Relaxed crystal structures

SrCa2BiN3 (P4mm), relaxed in r2SCAN:
{"group": "P4mm", "cell": {"a": 4.885, "c": 6.24}, "sites": [["Sr", "1a", 0, 0, 0], ["Ca", "2c", 0.5, 0, 0.4851], ["Bi", "1b", 0.5, 0.5, 0.1086], ["N", "1a", 0, 0, 0.3957], ["N", "1a", 0, 0, 0.6022], ["N", "1b", 0.5, 0.5, 0.4721]]}

SrCa2BiN3 (I-42m), relaxed in r2SCAN:
{"group": "I-42m", "cell": {"a": 10.282, "c": 10.026}, "sites": [["Bi", "8i", 0.1504, 0.1504, 0.1462], ["Sr", "8i", 0.3742, 0.3742, 0.1159], ["Ca", "16j", 0.3763, 0.1042, 0.3744], ["N", "8i", 0.139, 0.139, 0.3658], ["N", "16j", 0.367, 0.1251, 0.1303]]}

SrCa2BiN3 (C2/m), relaxed in r2SCAN:
{"group": "C2/m", "cell": {"a": 25.754, "b": 4.859, "c": 4.762, "beta": 96.09}, "sites": [["Sr", "4i", 0.1211, 0, 0.5695], ["Ca", "2a", 0, 0, 0], ["Ca", "2d", 0, 0.5, 0.5], ["Ca", "4i", 0.2828, 0, 0.7875], ["Bi", "4i", 0.4086, 0, 0.9482], ["N", "4i", 0.0251, 0, 0.5152], ["N", "4i", 0.2101, 0, 0.385], ["N", "4i", 0.2474, 0, 0.2373]]}

SrCa2BiN3 (Cmmm), relaxed in r2SCAN:
{"group": "Cmmm", "cell": {"a": 6.709, "b": 6.981, "c": 12.184}, "sites": [["Sr", "4k", 0, 0, 0.2578], ["Ca", "4e", 0.25, 0.25, 0], ["Ca", "4j", 0, 0.2827, 0.5], ["Bi", "4l", 0, 0.5, 0.1908], ["N", "4k", 0, 0, 0.052], ["N", "8o", 0.1981, 0, 0.4473]]}

SrCa2BiN3 (C2/m), relaxed in r2SCAN:
{"group": "C2/m", "cell": {"a": 25.867, "b": 5.005, "c": 4.722, "beta": 91.95}, "sites": [["Ca", "4i", 0.1132, 0, 0.5311], ["Ca", "2a", 0, 0, 0], ["Ca", "2d", 0, 0.5, 0.5], ["Sr", "4i", 0.2868, 0, 0.7844], ["Bi", "4i", 0.4104, 0, 0.987], ["N", "4i", 0.025, 0, 0.5048], ["N", "4i", 0.2034, 0, 0.4118], ["N", "4i", 0.2402, 0, 0.2478]]}

SrCa2BiN3 (Cmm2), relaxed in r2SCAN:
{"group": "Cmm2", "cell": {"a": 6.946, "b": 6.959, "c": 80.952}, "sites": [["Sr", "2a", 0, 0, 0.002], ["Sr", "2a", 0, 0, 0.0663], ["Sr", "2a", 0, 0, 0.1305], ["Sr", "2a", 0, 0, 0.1946], ["Sr", "2a", 0, 0, 0.2586], ["Sr", "2a", 0, 0, 0.3227], ["Sr", "2a", 0, 0, 0.3867], ["Sr", "2a", 0, 0, 0.4507], ["Sr", "2a", 0, 0, 0.5147], ["Sr", "2a", 0, 0, 0.5788], ["Sr", "2a", 0, 0, 0.6432], ["Bi", "2b", 0, 0.5, 0.0057], ["Bi", "2b", 0, 0.5, 0.0676], ["Bi", "2b", 0, 0.5, 0.1311], ["Bi", "2b", 0, 0.5, 0.1949], ["Bi", "2b", 0, 0.5, 0.2588], ["Bi", "2b", 0, 0.5, 0.3227], ["Bi", "2b", 0, 0.5, 0.3867], ["Bi", "2b", 0, 0.5, 0.4506], ["Bi", "2b", 0, 0.5, 0.5145], ["Bi", "2b", 0, 0.5, 0.5783], ["Bi", "2b", 0, 0.5, 0.6419], ["Ca", "4c", 0.25, 0.25, 0.0341], ["Ca", "4c", 0.25, 0.25, 0.0984], ["Ca", "4c", 0.25, 0.25, 0.1625], ["Ca", "4c", 0.25, 0.25, 0.2266], ["Ca", "4c", 0.25, 0.25, 0.2906], ["Ca", "4c", 0.25, 0.25, 0.3547], ["Ca", "4c", 0.25, 0.25, 0.4187], ["Ca", "4c", 0.25, 0.25, 0.4828], ["Ca", "4c", 0.25, 0.25, 0.5468], ["Ca", "4c", 0.25, 0.25, 0.6111], ["Ca", "4c", 0.25, 0.25, 0.6764], ["N", "2a", 0, 0, 0.0341], ["N", "2a", 0, 0, 0.0988], ["N", "2a", 0, 0, 0.1628], ["N", "2a", 0, 0, 0.2268], ["N", "2a", 0, 0, 0.2907], ["N", "2a", 0, 0, 0.3547], ["N", "2a", 0, 0, 0.4187], ["N", "2a", 0, 0, 0.4826], ["N", "2a", 0, 0, 0.5465], ["N", "2a", 0, 0, 0.6103], ["N", "2a", 0, 0, 0.6734], ["N", "4e", 0, 0.4161, 0.6939], ["N", "4d", 0.0787, 0, 0.7194], ["N", "4e", 0, 0.4215, 0.7442], ["N", "4d", 0.0787, 0, 0.7695], ["N", "4e", 0, 0.4215, 0.7949], ["N", "4d", 0.0787, 0, 0.8203], ["N", "4e", 0, 0.4215, 0.8457], ["N", "4d", 0.0787, 0, 0.8711], ["N", "4e", 0, 0.4215, 0.8965], ["N", "4d", 0.0787, 0, 0.9221], ["N", "4e", 0, 0.4215, 0.9492]]}

SrCa2BiN3 (Imm2), relaxed in r2SCAN:
{"group": "Imm2", "cell": {"a": 25.26, "b": 4.927, "c": 4.784}, "sites": [["Ca", "2a", 0, 0, 0.0008], ["Ca", "2b", 0, 0.5, 0.5], ["Sr", "4c", 0.1228, 0, 0.5052], ["N", "4c", 0.0253, 0, 0.5011], ["Bi", "4c", 0.4086, 0, 0.5], ["Ca", "4c", 0.2787, 0, 0.5577], ["N", "4c", 0.2078, 0, 0.2077], ["N", "4c", 0.2299, 0, -0.0267]]}

SrCa2BiN3 (P21/m), relaxed in r2SCAN:
{"group": "P2_1/m", "cell": {"a": 25.933, "b": 4.861, "c": 4.777, "beta": 85.12}, "sites": [["Sr", "2e", 0.0542, 0.25, 0.2248], ["Bi", "2e", 0.0814, 0.75, 0.7125], ["Ca", "2e", 0.1731, 0.25, 0.6701], ["Ca", "2e", 0.1731, 0.75, 0.1704], ["N", "2e", 0.1485, 0.25, 0.181], ["N", "2e", 0.1983, 0.25, 0.1589], ["Bi", "2e", 0.2638, 0.75, 0.6277], ["Sr", "2e", 0.2933, 0.25, 0.1139], ["Ca", "2e", 0.3884, 0.75, 0.663], ["N", "2e", 0.3813, 0.25, 0.8357], ["N", "2e", 0.419, 0.25, 0.6543], ["Ca", "2e", 0.4533, 0.25, 0.1624], ["N", "2e", 0.421, 0.75, 0.1729], ["N", "2e", 0.4595, 0.75, -0.004]]}

CaN2 (Cmcm), relaxed in r2SCAN:
{"group": "Cmcm", "cell": {"a": 5.588, "b": 6.614, "c": 4.653}, "sites": [["Ca", "4c", 0, 0.2409, 0.25], ["N", "8g", 0.1105, 0.8664, 0.25]]}

SrCa2BiN3 (C2/m), relaxed in r2SCAN:
{"group": "C2/m", "cell": {"a": 129.937, "b": 4.865, "c": 4.787, "beta": 91.12}, "sites": [["Ca", "2a", 0, 0, 0], ["Ca", "2d", 0, 0.5, 0.5], ["N", "4i", 0.005, 0, 0.5026], ["Sr", "4i", 0.0237, 0, 0.5126], ["Bi", "4i", 0.5182, 0, 0.0097], ["Sr", "4i", 0.5452, 0, 0.0232], ["Bi", "4i", 0.0506, 0, 0.5261], ["N", "4i", 0.5639, 0, 0.0331], ["N", "4i", 0.5738, 0, 0.0383], ["Ca", "4i", 0.0689, 0, 0.0357], ["Ca", "4i", 0.5689, 0, 0.5357], ["Bi", "4i", 0.0871, 0, 0.5455], ["Sr", "4i", 0.5925, 0, 0.0484], ["Sr", "4i", 0.1141, 0, 0.5595], ["Bi", "4i", 0.6195, 0, 0.0627], ["N", "4i", 0.1328, 0, 0.5694], ["N", "4i", 0.1427, 0, 0.5755], ["Ca", "4i", 0.1377, 0, 0.0725], ["Ca", "4i", 0.6377, 0, 0.5727], ["Bi", "4i", 0.6557, 0, 0.0815], ["Sr", "4i", 0.1616, 0, 0.5845], ["Ca", "4i", 0.6805, 0, 0.1879], ["N", "4i", 0.1791, 0, 0.3555], ["N", "4i", 0.1866, 0, 0.1958], ["Ca", "4i", 0.1934, 0, 0.723], ["N", "4i", 0.687, 0, 0.716], ["N", "4i", 0.6947, 0, 0.5621], ["Ca", "4i", 0.7121, 0, 0.4623], ["N", "4i", 0.2107, 0, 0.6156], ["N", "4i", 0.2185, 0, 0.4669], ["Ca", "4i", 0.2248, 0, -0.0108], ["N", "4i", 0.7184, 0, 0.9848], ["N", "4i", 0.7262, 0, 0.8366], ["Ca", "4i", 0.7436, 0, 0.737], ["N", "4i", 0.2423, 0, 0.8887], ["N", "4i", 0.2501, 0, 0.7412]]}

SrCa2BiN3 (C2/m), relaxed in HSE06:
{"group": "C2/m", "cell": {"a": 25.78, "b": 4.895, "c": 4.77, "beta": 95.71}, "sites": [["Sr", "4i", 0.12, 0, 0.5644], ["Ca", "2a", 0, 0, 0], ["Ca", "2d", 0, 0.5, 0.5], ["Ca", "4i", 0.2825, 0, 0.7854], ["Bi", "4i", 0.4087, 0, 0.9516], ["N", "4i", 0.0247, 0, 0.5139], ["N", "4i", 0.21, 0, 0.3865], ["N", "4i", 0.2462, 0, 0.2317]]}
